Relaxed crystal structures

La6PdI8 (R-3), relaxed in r2SCAN+rVV10:
{"group": "R-3", "cell": {"a": 7.77, "c": 32.781}, "sites": [["La", "18f", 0.001, 0.3058, 0.0541], ["Pd", "3a", 0, 0, 0], ["I", "6c", 0, 0, 0.3331], ["I", "18f", 0.0012, 0.3499, 0.8847]]}

K6PdI4 (R-3c), relaxed in r2SCAN+rVV10:
{"group": "R-3c", "cell": {"a": 13.592, "c": 17.117}, "sites": [["K", "36f", 0.1917, 0.0267, 0.1044], ["Pd", "6b", 0, 0, 0], ["I", "6a", 0, 0, 0.25], ["I", "18e", 0.369, 0, 0.25]]}

K2Pd (Fm-3m), relaxed in r2SCAN+rVV10:
{"group": "Fm-3m", "cell": {"a": 7.668}, "sites": [["Pd", "4a", 0, 0, 0], ["K", "8c", 0.25, 0.25, 0.25]]}

K8PdI6 (Fm-3m), relaxed in r2SCAN+rVV10:
{"group": "Fm-3m", "cell": {"a": 14.057}, "sites": [["Pd", "4a", 0, 0, 0], ["K", "24e", 0.2198, 0, 0], ["K", "8c", 0.25, 0.25, 0.25], ["I", "24d", 0, 0.25, 0.25]]}

Cs8PdI6 (Pm-3m), relaxed in r2SCAN+rVV10:
{"group": "Pm-3m", "cell": {"a": 9.019}, "sites": [["Pd", "1a", 0, 0, 0], ["Cs", "8g", 0.2306, 0.2306, 0.2306], ["I", "3d", 0.5, 0, 0], ["I", "3c", 0, 0.5, 0.5]]}

Cs8PdI6 (P4/mmm), relaxed in r2SCAN+rVV10:
{"group": "P4/mmm", "cell": {"a": 6.314, "c": 17.96}, "sites": [["Pd", "1a", 0, 0, 0], ["Cs", "4i", 0, 0.5, 0.1177], ["Cs", "4i", 0, 0.5, 0.3723], ["I", "2g", 0, 0, 0.2489], ["I", "2h", 0.5, 0.5, 0.2394], ["I", "1b", 0, 0, 0.5], ["I", "1d", 0.5, 0.5, 0.5]]}

Rb8PdI6 (Pm-3m), relaxed in r2SCAN+rVV10:
{"group": "Pm-3m", "cell": {"a": 8.708}, "sites": [["Pd", "1a", 0, 0, 0], ["Rb", "8g", 0.2292, 0.2292, 0.2292], ["I", "3d", 0.5, 0, 0], ["I", "3c", 0, 0.5, 0.5]]}

Cs8PdI6 (I4/mmm), relaxed in r2SCAN+rVV10:
{"group": "I4/mmm", "cell": {"a": 12.592, "c": 9.114}, "sites": [["Pd", "2a", 0, 0, 0], ["Cs", "16n", 0, 0.246, 0.2229], ["I", "8h", 0.2704, 0.2704, 0], ["I", "4c", 0, 0.5, 0]]}

Ba2PdI2 (P-3m1), relaxed in r2SCAN+rVV10:
{"group": "P-3m1", "cell": {"a": 4.792, "c": 10.875}, "sites": [["Pd", "1a", 0, 0, 0], ["Ba", "2d", "1/3", "2/3", 0.1672], ["I", "2d", "2/3", "1/3", 0.3487]]}

BaPd (Fm-3m), relaxed in r2SCAN+rVV10:
{"group": "Fm-3m", "cell": {"a": 6.375}, "sites": [["Ba", "4a", 0, 0, 0], ["Pd", "4b", 0.5, 0.5, 0.5]]}

Cs6PdI4 (R-3c), relaxed in r2SCAN+rVV10:
{"group": "R-3c", "cell": {"a": 14.552, "c": 18.644}, "sites": [["Cs", "36f", 0.1982, 0.0335, 0.1034], ["Pd", "6b", 0, 0, 0], ["I", "6a", 0, 0, 0.25], ["I", "18e", 0.3832, 0, 0.25]]}

Cs8PdI6 (I4/mmm), relaxed in r2SCAN+rVV10:
{"group": "I4/mmm", "cell": {"a": 12.711, "c": 18.156}, "sites": [["Pd", "4e", 0, 0, 0.1312], ["Cs", "8i", 0.2251, 0, 0], ["Cs", "8j", 0.2272, 0.5, 0], ["Cs", "16n", 0, 0.2444, 0.2338], ["I", "16m", 0.2661, 0.2661, 0.1256], ["I", "8g", 0, 0.5, 0.1269]]}

Cs8PdI6 (Fm-3m), relaxed in r2SCAN+rVV10:
{"group": "Fm-3m", "cell": {"a": 15.302}, "sites": [["Pd", "4a", 0, 0, 0], ["Cs", "24e", 0.2212, 0, 0], ["Cs", "8c", 0.25, 0.25, 0.25], ["I", "24d", 0, 0.25, 0.25]]}
